Relaxed structures from a DFT study of interstitial H at the antiphase boundary on (110) in AlAs (F-43m)

They can include metastable forms and reference structures, such as a clean host or a free molecule. Learned potentials proposed many of the starting structures, and made any amorphous part.

A guest at one site (Al108As108H, charge +1), relaxed in r2SCAN:
217
Lattice="0 11.3577 0 -12.0466 0 0 0 0 36.3408" pbc="T T T"
As -12.045 4.472 0.817
Al -10.015 3.066 0.89
Al -6.022 3.056 0.892
Al -2.029 3.066 0.89
As -8.022 4.486 0.874
As -4.022 4.486 0.874
Al -6.022 8.736 0.895
Al -10.022 8.77 0.873
Al -2.022 8.77 0.873
As -12.045 10.167 0.885
As -8.017 10.174 0.881
As -4.028 10.174 0.881
Al -12.045 6.152 2.554
Al -12.045 0.225 2.884
Al -8.025 0.225 2.883
Al -4.019 0.225 2.883
As -10.039 1.646 2.917
As -6.022 1.649 2.924
As -2.005 1.646 2.917
Al -8.015 5.88 2.876
Al -4.029 5.88 2.876
As -6.022 7.316 2.927
As -9.993 7.357 2.924
As -2.051 7.357 2.924
H -12.045 4.771 3.704
Al -6.022 3.078 4.934
As -8.029 4.491 4.889
As -4.015 4.491 4.889
Al -10.04 8.785 4.95
Al -6.022 8.753 4.935
Al -2.005 8.785 4.95
As -12.045 10.179 4.884
As -8.024 10.169 4.88
As -4.02 10.169 4.88
Al -9.941 2.975 4.982
Al -2.104 2.975 4.982
As -12.045 4.265 5.191
As -10.016 1.488 6.947
As -2.028 1.488 6.947
As -6.022 1.551 6.9
As -10.014 7.246 6.907
As -6.022 7.226 6.903
As -2.03 7.246 6.907
Al -12.045 0.06 7.01
Al -7.995 0.051 7.01
Al -4.049 0.051 7.01
Al -8.021 5.757 7.004
Al -4.023 5.757 7.004
Al -12.045 5.863 7.065
Al -12.045 4.15 8.979
Al -8.024 4.173 8.987
Al -4.02 4.173 8.987
Al -12.045 9.848 8.996
Al -8.009 9.841 8.997
Al -4.035 9.841 8.997
As -10.03 2.71 9.075
As -6.022 2.71 9.07
As -2.015 2.71 9.075
As -10.031 8.4 9.082
As -6.022 8.366 9.085
As -2.013 8.4 9.082
Al -10.037 1.179 11.049
Al -6.022 1.18 11.043
Al -2.007 1.179 11.049
Al -10.034 6.854 11.042
Al -2.01 6.854 11.042
As -8.032 5.445 11.086
As -4.012 5.445 11.086
As -12.045 5.45 11.065
Al -6.022 6.842 11.052
As -12.045 11.135 11.085
As -8.029 11.134 11.083
As -4.015 11.134 11.083
As -10.039 2.621 13.041
As -6.022 2.621 13.039
As -2.006 2.621 13.041
As -10.038 8.3 13.034
As -6.022 8.3 13.036
As -2.006 8.3 13.034
Al -12.045 4.036 13.072
Al -8.03 4.034 13.084
Al -4.014 4.034 13.084
Al -12.045 9.715 13.079
Al -8.03 9.716 13.078
Al -4.014 9.716 13.078
Al -10.038 1.198 15.063
Al -6.022 1.198 15.061
Al -2.006 1.198 15.063
As -12.045 5.463 15.062
As -8.03 5.463 15.069
As -4.015 5.463 15.069
Al -10.037 6.879 15.059
Al -6.022 6.88 15.061
Al -2.007 6.879 15.059
As -12.045 11.139 15.07
As -8.03 11.14 15.068
As -4.014 11.14 15.068
As -10.038 2.623 17.067
As -6.022 2.622 17.066
As -2.007 2.623 17.067
Al -12.045 4.041 17.067
Al -8.03 4.041 17.072
Al -4.015 4.041 17.072
As -10.038 8.301 17.066
As -6.022 8.301 17.068
As -2.007 8.301 17.066
Al -12.045 9.719 17.072
Al -8.03 9.72 17.071
Al -4.014 9.72 17.071
Al -10.038 1.202 19.084
Al -6.022 1.202 19.083
Al -2.006 1.202 19.084
As -12.045 5.465 19.061
As -8.03 5.465 19.065
As -4.014 5.465 19.065
Al -10.038 6.881 19.082
Al -6.022 6.881 19.084
Al -2.007 6.881 19.082
As -12.045 11.144 19.065
As -8.03 11.144 19.064
As -4.014 11.144 19.064
As -10.038 2.626 21.097
As -6.022 2.626 21.097
As -2.006 2.626 21.097
Al -12.045 4.041 21.06
Al -8.03 4.041 21.063
Al -4.014 4.041 21.063
As -10.038 8.305 21.096
As -6.022 8.305 21.097
As -2.007 8.305 21.096
Al -12.045 9.72 21.062
Al -8.03 9.72 21.062
Al -4.014 9.72 21.062
As -12.045 5.46 23.048
Al -10.038 1.184 23.1
Al -6.022 1.184 23.099
Al -2.006 1.184 23.1
As -8.03 5.46 23.051
As -4.014 5.46 23.051
Al -10.038 6.863 23.099
Al -6.022 6.863 23.1
Al -2.007 6.863 23.099
As -12.045 11.139 23.051
As -8.03 11.139 23.05
As -4.014 11.139 23.05
As -10.038 2.722 25.06
As -6.022 2.723 25.059
As -2.007 2.722 25.06
Al -12.045 4.18 25.147
As -10.037 8.402 25.059
As -6.022 8.401 25.06
As -2.007 8.402 25.059
Al -8.03 4.18 25.151
Al -4.014 4.18 25.151
Al -12.045 9.859 25.151
Al -8.03 9.859 25.15
Al -4.015 9.859 25.15
Al -12.045 0.094 27.128
Al -8.029 0.094 27.127
Al -4.015 0.094 27.127
Al -12.045 5.775 27.122
Al -8.03 5.773 27.127
Al -4.014 5.773 27.127
As -10.037 1.552 27.222
As -6.022 1.553 27.222
As -2.007 1.552 27.222
As -10.038 7.232 27.222
As -6.022 7.231 27.223
As -2.007 7.232 27.222
Al -10.037 3.089 29.177
Al -6.022 3.09 29.177
Al -2.007 3.089 29.177
As -12.045 4.491 29.224
As -8.03 4.493 29.232
As -4.014 4.493 29.232
Al -10.037 8.77 29.176
Al -6.022 8.768 29.178
Al -2.007 8.77 29.176
As -12.045 10.172 29.233
As -8.029 10.172 29.232
As -4.015 10.172 29.232
Al -12.045 0.232 31.218
Al -8.029 0.232 31.215
Al -4.016 0.232 31.215
As -10.037 1.646 31.187
As -6.022 1.649 31.187
As -2.007 1.646 31.187
Al -12.045 5.914 31.202
Al -8.03 5.912 31.216
Al -4.014 5.912 31.216
As -10.037 7.328 31.186
As -6.022 7.327 31.188
As -2.007 7.328 31.186
Al -10.034 3.067 33.197
Al -6.022 3.071 33.196
Al -2.01 3.067 33.197
As -12.045 4.48 33.196
As -8.03 4.487 33.219
As -4.014 4.487 33.219
Al -6.022 8.75 33.198
Al -10.036 8.753 33.194
Al -2.008 8.753 33.194
As -12.045 10.167 33.223
As -8.029 10.168 33.22
As -4.015 10.168 33.22
Al -12.045 0.229 35.216
Al -8.026 0.231 35.21
Al -4.018 0.231 35.21
As -10.038 1.649 35.224
As -2.006 1.649 35.224
As -6.022 1.652 35.217
Al -12.045 5.921 35.161
Al -8.027 5.909 35.208
Al -4.017 5.909 35.208
As -10.034 7.333 35.219
As -6.022 7.33 35.221
As -2.01 7.333 35.219

A guest at one site (Al108As108H, charge +1), relaxed in r2SCAN:
217
Lattice="0 11.3577 0 -12.0466 0 0 0 0 36.3408" pbc="T T T"
Al -10.031 3.058 0.887
Al -6.031 3.054 0.888
Al -2.026 3.071 0.874
As -8.031 4.48 0.878
As -4.027 4.479 0.871
As -0.003 4.466 0.869
Al -6.028 8.732 0.881
Al -2.008 8.743 0.883
Al -10.03 8.757 0.878
As -4.023 10.145 0.86
As -8.023 10.166 0.877
As 0 10.165 0.887
Al -4.013 5.905 2.847
Al -12.028 5.973 2.778
Al -12.035 0.205 2.896
Al -8.029 0.214 2.88
Al -4.049 0.183 2.857
As -10.038 1.64 2.917
As -6.025 1.641 2.921
As -2.027 1.6 2.878
Al -8.012 5.906 2.861
As -10.008 7.346 2.913
As -6.012 7.327 2.917
As -2.012 7.327 2.917
Al -2.407 2.796 4.949
Al -9.895 3.044 4.927
Al -6.026 3.072 4.931
H -0.8 3.649 4.875
As -7.976 4.525 4.881
As -4.047 4.534 4.888
As -11.72 4.708 4.875
Al -10.028 8.765 4.935
Al -6.023 8.754 4.932
Al -2.009 8.759 4.93
As -12.044 10.157 4.886
As -8.024 10.169 4.883
As -4.016 10.162 4.876
As -10.032 1.551 6.9
As -6.023 1.551 6.9
As -10.015 7.25 6.917
As -6.017 7.234 6.906
As -2.013 7.238 6.899
Al -4.054 0.043 7.004
Al -12.015 0.063 6.99
Al -8.025 0.079 6.993
As -2.017 1.481 6.964
Al -8.015 5.769 7.01
Al -4.014 5.773 7.029
Al -12.033 5.826 7.073
Al -8.029 4.178 8.985
Al -4.029 4.177 8.996
Al 0.001 4.161 8.989
Al -4.026 9.839 9
Al -12.038 9.86 8.993
Al -8.022 9.866 8.989
As -10.034 2.716 9.066
As -6.027 2.712 9.07
As -2.02 2.722 9.085
As -10.027 8.409 9.086
As -6.029 8.388 9.079
As -2.003 8.402 9.07
Al -10.037 1.183 11.043
Al -6.023 1.183 11.045
Al -10.037 6.859 11.044
Al -6.028 6.856 11.047
Al -2.008 6.862 11.04
Al -2.01 1.179 11.053
As -8.033 5.451 11.083
As -4.016 5.459 11.086
As -0.001 5.455 11.077
As -8.03 11.139 11.085
As -4.017 11.136 11.083
As 0 11.139 11.085
As -10.04 2.626 13.036
As -6.023 2.626 13.038
As -2.008 2.628 13.041
As -10.04 8.303 13.037
As -6.025 8.304 13.037
As -2.008 8.304 13.035
Al -8.032 4.039 13.081
Al -4.016 4.042 13.083
Al 0.001 4.041 13.079
Al -8.032 9.719 13.08
Al -4.016 9.718 13.08
Al 0 9.719 13.08
Al -10.04 1.202 15.06
Al -6.024 1.202 15.061
Al -2.008 1.202 15.063
As -8.032 5.465 15.069
As -4.016 5.466 15.071
As 0 5.465 15.068
Al -10.039 6.882 15.062
Al -6.024 6.882 15.062
Al -2.008 6.882 15.06
As -8.032 11.143 15.069
As -4.016 11.143 15.069
As 0 11.143 15.069
As -10.039 2.624 17.067
As -6.024 2.623 17.067
As -2.008 2.624 17.068
Al -8.032 4.042 17.072
Al -4.016 4.042 17.073
Al 0 4.042 17.071
As -10.039 8.303 17.068
As -6.024 8.303 17.068
As -2.008 8.303 17.067
Al -8.032 9.722 17.072
Al -4.016 9.721 17.072
Al 0 9.721 17.073
Al -10.04 1.203 19.084
Al -6.024 1.202 19.084
Al -2.008 1.202 19.085
As -8.032 5.465 19.066
As -4.016 5.465 19.066
As -0.001 5.465 19.065
Al -10.039 6.881 19.085
Al -6.024 6.881 19.085
Al -2.008 6.881 19.084
As -8.032 11.144 19.066
As -4.016 11.144 19.065
As -0.001 11.144 19.066
As -10.04 2.625 21.098
As -6.024 2.625 21.098
As -2.008 2.625 21.098
Al -8.032 4.04 21.064
Al -4.016 4.04 21.064
Al -0.001 4.04 21.063
As -10.04 8.304 21.098
As -6.024 8.304 21.098
As -2.008 8.304 21.098
Al -8.032 9.719 21.064
Al -4.016 9.719 21.063
Al -0.001 9.719 21.064
Al -10.04 1.182 23.101
Al -6.024 1.182 23.101
Al -2.009 1.182 23.102
As -8.032 5.458 23.052
As -4.016 5.458 23.052
As -0.001 5.458 23.052
Al -10.04 6.861 23.101
Al -6.024 6.861 23.101
Al -2.009 6.861 23.101
As -8.032 11.137 23.052
As -4.016 11.137 23.052
As -0.001 11.137 23.053
As -10.04 2.719 25.061
As -6.024 2.719 25.061
As -2.009 2.719 25.061
As -10.04 8.398 25.062
As -6.024 8.398 25.061
As -2.009 8.398 25.061
Al -8.032 4.177 25.152
Al -4.017 4.177 25.152
Al -0.001 4.177 25.152
Al -8.032 9.856 25.152
Al -4.017 9.856 25.152
Al -0.001 9.856 25.153
Al -8.032 0.09 27.13
Al -4.017 0.09 27.129
Al -0.001 0.089 27.13
Al -8.032 5.768 27.129
Al -4.017 5.768 27.129
Al -0.001 5.768 27.129
As -10.04 1.547 27.224
As -6.025 1.548 27.224
As -2.009 1.547 27.224
As -10.04 7.226 27.224
As -6.025 7.226 27.223
As -2.009 7.226 27.224
Al -10.04 3.083 29.18
Al -6.025 3.084 29.18
Al -2.009 3.084 29.18
As -8.033 4.487 29.233
As -4.017 4.487 29.233
As -0.001 4.487 29.233
Al -10.04 8.763 29.18
Al -6.025 8.763 29.179
Al -2.009 8.763 29.179
As -8.032 10.166 29.233
As -4.017 10.166 29.232
As -0.001 10.166 29.235
Al -8.033 0.225 31.218
Al -4.017 0.225 31.216
Al -0.001 0.225 31.22
As -10.04 1.64 31.188
As -6.025 1.641 31.188
As -2.009 1.64 31.189
Al -8.033 5.905 31.217
Al -4.017 5.905 31.217
Al -0.001 5.905 31.216
As -10.04 7.32 31.189
As -6.025 7.32 31.187
As -2.009 7.32 31.188
Al -10.04 3.061 33.197
Al -6.025 3.064 33.197
Al -2.009 3.063 33.197
As -8.034 4.479 33.219
As -4.016 4.48 33.219
As -0.001 4.478 33.218
Al -10.041 8.741 33.2
Al -6.026 8.742 33.196
Al -2.009 8.742 33.198
As -8.033 10.158 33.221
As -4.017 10.157 33.218
As -0.001 10.159 33.225
Al -8.029 0.224 35.21
Al -4.019 0.223 35.206
Al 0.001 0.224 35.216
As -10.038 1.642 35.221
As -6.024 1.644 35.218
As -2.009 1.641 35.221
Al -8.035 5.899 35.209
Al -4.019 5.904 35.205
Al -0.002 5.901 35.204
As -10.041 7.321 35.224
As -6.029 7.317 35.216
As -2.008 7.321 35.22

A guest at one site (Al108As108H, charge +1), relaxed in r2SCAN:
217
Lattice="0 11.3577 0 -12.0466 0 0 0 0 36.3408" pbc="T T T"
Al -10.038 3.065 0.886
Al -6.023 3.063 0.887
Al -2.007 3.065 0.886
As -8.03 4.48 0.881
As -4.015 4.48 0.881
As 0.001 4.481 0.883
Al -10.035 8.741 0.887
Al -6.022 8.742 0.886
Al -2.01 8.741 0.887
As -8.03 10.159 0.88
As -4.015 10.159 0.88
As 0.001 10.155 0.873
Al 0.001 0.229 2.847
Al -8.026 0.224 2.867
Al -4.019 0.224 2.868
As -10.036 1.639 2.914
As -6.023 1.642 2.914
As -2.009 1.639 2.914
Al -8.027 5.906 2.868
Al -4.018 5.906 2.868
Al 0.001 5.904 2.873
As -10.038 7.32 2.915
As -6.022 7.323 2.913
As -2.007 7.32 2.915
As 0.001 10.135 4.836
Al -10.026 3.102 4.893
Al -6.023 3.079 4.912
Al -2.019 3.102 4.893
As -8.021 4.497 4.869
As -4.024 4.497 4.869
As 0.001 4.488 4.871
Al -10.01 8.752 4.914
Al -6.023 8.752 4.916
Al -2.034 8.752 4.914
As -8.023 10.171 4.87
As -4.022 10.171 4.87
Al 0 0.32 6.686
As -9.983 1.59 6.893
As -6.023 1.557 6.89
As -2.063 1.59 6.893
As -10.04 7.214 6.877
As -6.022 7.227 6.889
As -2.005 7.214 6.877
Al -8.007 0.07 6.975
Al -4.038 0.07 6.975
Al -8.023 5.758 6.979
Al -4.022 5.757 6.979
Al 0.001 5.752 6.977
H -0.001 10.649 7.974
Al -8.024 4.184 8.972
Al -4.021 4.184 8.972
Al 0.001 4.19 8.975
Al -8.006 9.872 8.977
Al -4.039 9.872 8.977
As -10.041 2.727 9.074
As -6.022 2.715 9.063
As -2.004 2.727 9.074
As -9.982 8.353 9.058
As -6.023 8.385 9.061
As -2.063 8.353 9.058
Al 0.001 9.622 9.263
Al -10.011 1.189 11.037
Al -6.022 1.189 11.035
Al -2.033 1.189 11.037
Al -6.023 6.863 11.039
As -8.022 5.446 11.081
As -4.023 5.446 11.081
As 0.001 5.455 11.08
Al -10.026 6.84 11.058
Al -2.019 6.84 11.058
As -8.023 11.129 11.082
As -4.022 11.129 11.082
As 0.001 11.164 11.114
As -10.038 2.622 13.035
As -6.022 2.619 13.038
As -2.007 2.622 13.036
As -10.036 8.303 13.037
As -6.022 8.3 13.037
As -2.008 8.303 13.037
Al -8.027 4.036 13.082
Al -4.018 4.037 13.082
Al 0.001 4.038 13.079
Al -8.026 9.717 13.084
Al -4.019 9.717 13.084
Al 0.001 9.714 13.104
Al -10.035 1.202 15.064
Al -6.022 1.2 15.064
Al -2.01 1.202 15.064
As -8.03 5.462 15.07
As -4.015 5.462 15.07
As 0.001 5.461 15.068
Al -10.038 6.877 15.065
Al -6.022 6.879 15.064
Al -2.007 6.877 15.065
As -8.03 11.141 15.071
As -4.015 11.141 15.071
As 0.001 11.145 15.079
As -10.038 2.622 17.069
As -6.022 2.621 17.069
As -2.007 2.622 17.069
Al -8.03 4.041 17.076
Al -4.015 4.041 17.076
Al 0.001 4.04 17.075
As -10.038 8.299 17.069
As -6.022 8.299 17.069
As -2.007 8.299 17.069
Al -8.03 9.718 17.076
Al -4.015 9.718 17.077
Al 0.001 9.717 17.081
Al -10.038 1.2 19.088
Al -6.022 1.201 19.089
Al -2.007 1.2 19.089
As -8.03 5.463 19.068
As -4.015 5.463 19.068
As 0.001 5.462 19.067
Al -10.038 6.879 19.089
Al -6.022 6.879 19.089
Al -2.007 6.879 19.089
As -8.03 11.141 19.067
As -4.015 11.141 19.067
As 0.001 11.142 19.069
As -10.038 2.623 21.1
As -6.022 2.623 21.1
As -2.007 2.623 21.1
Al -8.03 4.038 21.068
Al -4.015 4.038 21.068
Al 0.001 4.038 21.068
As -10.038 8.302 21.1
As -6.022 8.302 21.101
As -2.007 8.302 21.1
Al -8.03 9.717 21.068
Al -4.015 9.717 21.068
Al 0.001 9.717 21.069
Al -10.038 1.18 23.106
Al -6.022 1.18 23.106
Al -2.007 1.18 23.106
As -8.03 5.456 23.055
As -4.015 5.456 23.055
As 0.001 5.456 23.055
Al -10.038 6.859 23.106
Al -6.022 6.859 23.107
Al -2.007 6.859 23.106
As -8.03 11.135 23.055
As -4.015 11.135 23.055
As 0.001 11.135 23.055
As -10.038 2.717 25.065
As -6.022 2.717 25.064
As -2.007 2.717 25.065
As -10.038 8.396 25.065
As -6.022 8.396 25.065
As -2.007 8.396 25.065
Al -8.03 4.175 25.157
Al -4.015 4.175 25.157
Al 0.001 4.175 25.157
Al -8.03 9.854 25.157
Al -4.015 9.854 25.157
Al 0.001 9.854 25.158
Al -8.03 0.088 27.135
Al -4.015 0.088 27.135
Al 0.001 0.088 27.135
Al -8.03 5.767 27.135
Al -4.015 5.767 27.135
Al 0.001 5.767 27.135
As -10.038 1.546 27.227
As -6.022 1.546 27.227
As -2.007 1.546 27.227
As -10.038 7.225 27.227
As -6.022 7.225 27.227
As -2.007 7.225 27.227
Al -10.038 3.083 29.185
Al -6.022 3.083 29.185
Al -2.007 3.083 29.185
As -8.03 4.486 29.237
As -4.015 4.486 29.237
As 0.001 4.486 29.237
Al -10.038 8.762 29.185
Al -6.022 8.762 29.185
Al -2.007 8.762 29.185
As -8.03 10.165 29.237
As -4.015 10.165 29.237
As 0.001 10.165 29.237
Al -8.03 0.225 31.223
Al -4.015 0.225 31.223
Al 0.001 0.225 31.223
As -10.038 1.64 31.192
As -6.022 1.64 31.191
As -2.007 1.64 31.192
Al -8.03 5.904 31.223
Al -4.015 5.904 31.223
Al 0.001 5.904 31.224
As -10.038 7.319 31.192
As -6.022 7.319 31.191
As -2.007 7.319 31.192
Al -10.038 3.064 33.203
Al -6.022 3.063 33.203
Al -2.007 3.064 33.203
As -8.03 4.479 33.224
As -4.015 4.479 33.224
As 0.001 4.48 33.225
Al -10.038 8.742 33.203
Al -6.022 8.741 33.203
Al -2.007 8.742 33.203
As -8.03 10.158 33.224
As -4.015 10.158 33.224
As 0.001 10.158 33.223
Al -8.03 0.224 35.215
Al -4.015 0.224 35.215
Al 0.001 0.225 35.212
As -10.038 1.643 35.223
As -6.022 1.642 35.223
As -2.007 1.643 35.223
Al -8.03 5.901 35.216
Al -4.015 5.901 35.216
Al 0.001 5.902 35.217
As -10.038 7.32 35.223
As -6.022 7.321 35.223
As -2.007 7.32 35.223

A guest at one site (Al108As108H, charge +1), relaxed in r2SCAN:
217
Lattice="0 11.3577 0 -12.0466 0 0 0 0 36.3408" pbc="T T T"
Al -10.039 3.071 0.832
Al -6.02 3.066 0.877
Al -2.011 3.066 0.877
As -8.029 4.485 0.871
As -4.015 4.485 0.876
As -0.001 4.485 0.871
Al -10.039 8.748 0.882
Al -6.017 8.749 0.874
Al -2.014 8.749 0.874
As -8.029 10.162 0.875
As -4.015 10.17 0.87
As -0.002 10.162 0.875
As -10.039 1.608 2.843
Al -8.013 5.94 2.839
Al -0.018 5.94 2.839
Al -8.002 0.218 2.868
Al -4.015 0.211 2.874
Al -0.029 0.217 2.868
As -6.013 1.643 2.905
As -2.017 1.643 2.905
Al -4.015 5.902 2.869
As -10.039 7.332 2.911
As -6.008 7.34 2.905
As -2.023 7.34 2.905
Al -10.039 3.312 4.539
Al -6.008 3.072 4.902
Al -2.023 3.072 4.902
As -7.985 4.533 4.852
As -4.015 4.495 4.875
As -0.045 4.533 4.852
Al -10.039 8.755 4.926
Al -6.019 8.75 4.926
Al -2.011 8.75 4.926
As -8.031 10.165 4.872
As -4.015 10.164 4.881
As 0.001 10.165 4.872
H -10.038 2.556 6.214
As -6.006 1.57 6.895
As -2.025 1.57 6.895
As -10.038 7.229 6.894
As -6.029 7.215 6.895
As -2.002 7.215 6.895
Al -7.914 0.019 6.997
Al -0.116 0.019 6.997
Al -4.015 0.079 6.985
Al -12.033 5.76 6.999
Al -8.045 5.759 6.999
Al -4.015 5.759 6.99
As -10.038 1.322 7.202
Al -8.019 4.166 8.987
Al -4.015 4.182 8.98
Al -0.011 4.166 8.987
Al -8.023 9.825 9.012
Al -0.006 9.825 9.012
Al -4.015 9.854 8.976
As -6.016 2.71 9.075
As -2.014 2.71 9.075
As -10.038 8.383 9.068
As -6.013 8.377 9.068
As -2.016 8.377 9.067
As -10.038 2.711 9.197
Al -6.017 1.174 11.046
Al -2.012 1.174 11.046
Al -10.038 6.854 11.045
Al -6.019 6.851 11.045
Al -2.011 6.852 11.045
Al -10.038 1.154 11.131
As -8.031 5.45 11.081
As -4.015 5.445 11.084
As 0.001 5.45 11.081
As -8.024 11.124 11.093
As -4.015 11.122 11.079
As -0.005 11.124 11.093
As -6.022 2.617 13.039
As -2.007 2.617 13.039
As -10.038 8.296 13.039
As -6.02 8.293 13.04
As -2.01 8.293 13.04
As -10.038 2.627 13.082
Al -8.025 4.037 13.085
Al -4.015 4.033 13.083
Al -0.004 4.037 13.085
Al -8.026 9.705 13.09
Al -4.015 9.711 13.081
Al -0.004 9.705 13.09
Al -10.038 1.192 15.09
Al -6.023 1.195 15.065
Al -2.007 1.195 15.065
As -8.029 5.46 15.073
As -4.015 5.456 15.072
As -0.001 5.46 15.073
Al -10.038 6.875 15.064
Al -6.02 6.874 15.066
Al -2.009 6.874 15.066
As -8.03 11.135 15.075
As -4.015 11.137 15.069
As 0 11.135 15.075
As -10.038 2.621 17.085
As -6.023 2.618 17.069
As -2.007 2.618 17.07
Al -8.029 4.037 17.077
Al -4.015 4.036 17.076
Al 0 4.037 17.077
As -10.038 8.297 17.07
As -6.021 8.297 17.071
As -2.008 8.297 17.071
Al -8.029 9.714 17.078
Al -4.015 9.717 17.075
Al 0 9.714 17.078
Al -10.038 1.197 19.097
Al -6.023 1.198 19.088
Al -2.007 1.198 19.088
As -8.03 5.461 19.068
As -4.015 5.46 19.067
As 0 5.461 19.068
Al -10.038 6.876 19.087
Al -6.022 6.877 19.088
Al -2.008 6.877 19.088
As -8.03 11.139 19.069
As -4.015 11.14 19.067
As 0.001 11.139 19.069
As -10.038 2.623 21.104
As -6.023 2.622 21.099
As -2.007 2.622 21.099
Al -8.03 4.037 21.066
Al -4.015 4.036 21.066
Al 0 4.037 21.067
As -10.038 8.3 21.099
As -6.022 8.301 21.099
As -2.008 8.301 21.099
Al -8.03 9.715 21.067
Al -4.015 9.716 21.066
Al 0 9.715 21.067
Al -10.038 1.179 23.105
Al -6.023 1.179 23.103
Al -2.007 1.179 23.103
As -8.03 5.456 23.052
As -4.015 5.455 23.052
As 0 5.456 23.052
Al -10.038 6.858 23.103
Al -6.022 6.858 23.103
Al -2.008 6.858 23.103
As -8.03 11.134 23.053
As -4.015 11.135 23.052
As 0.001 11.134 23.053
As -10.038 2.718 25.061
As -6.023 2.718 25.06
As -2.007 2.718 25.061
As -10.038 8.397 25.061
As -6.022 8.397 25.061
As -2.008 8.397 25.061
Al -8.03 4.175 25.152
Al -4.015 4.175 25.153
Al 0.001 4.175 25.152
Al -8.03 9.854 25.153
Al -4.015 9.854 25.152
Al 0 9.854 25.153
Al -8.031 0.089 27.129
Al -4.015 0.09 27.129
Al 0 0.089 27.129
Al -8.031 5.768 27.128
Al -4.015 5.768 27.129
Al 0 5.768 27.128
As -10.038 1.546 27.222
As -6.023 1.547 27.223
As -2.007 1.547 27.223
As -10.038 7.226 27.223
As -6.023 7.225 27.223
As -2.008 7.225 27.223
Al -10.039 3.085 29.174
Al -6.023 3.084 29.178
Al -2.007 3.084 29.178
As -8.031 4.488 29.231
As -4.015 4.487 29.232
As 0 4.488 29.231
Al -10.039 8.764 29.178
Al -6.022 8.763 29.177
Al -2.008 8.763 29.177
As -8.03 10.165 29.232
As -4.015 10.167 29.231
As 0 10.165 29.232
Al -8.03 0.227 31.216
Al -4.015 0.227 31.216
Al -0.001 0.227 31.216
As -10.039 1.64 31.177
As -6.023 1.642 31.185
As -2.007 1.642 31.185
Al -8.03 5.908 31.214
Al -4.015 5.906 31.216
Al 0 5.908 31.214
As -10.039 7.322 31.186
As -6.022 7.321 31.184
As -2.008 7.321 31.184
Al -10.039 3.069 33.179
Al -6.023 3.067 33.193
Al -2.007 3.067 33.193
As -8.031 4.484 33.214
As -4.015 4.482 33.218
As 0 4.484 33.214
Al -10.039 8.744 33.196
Al -6.022 8.744 33.194
Al -2.009 8.744 33.193
As -8.03 10.159 33.218
As -4.015 10.162 33.218
As -0.001 10.159 33.218
Al -8.027 0.225 35.206
Al -4.015 0.231 35.205
Al -0.004 0.225 35.206
As -10.039 1.639 35.19
As -6.024 1.648 35.214
As -2.007 1.648 35.214
Al -8.03 5.907 35.203
Al -4.015 5.905 35.208
Al 0 5.907 35.203
As -10.039 7.326 35.218
As -6.022 7.324 35.214
As -2.008 7.324 35.214
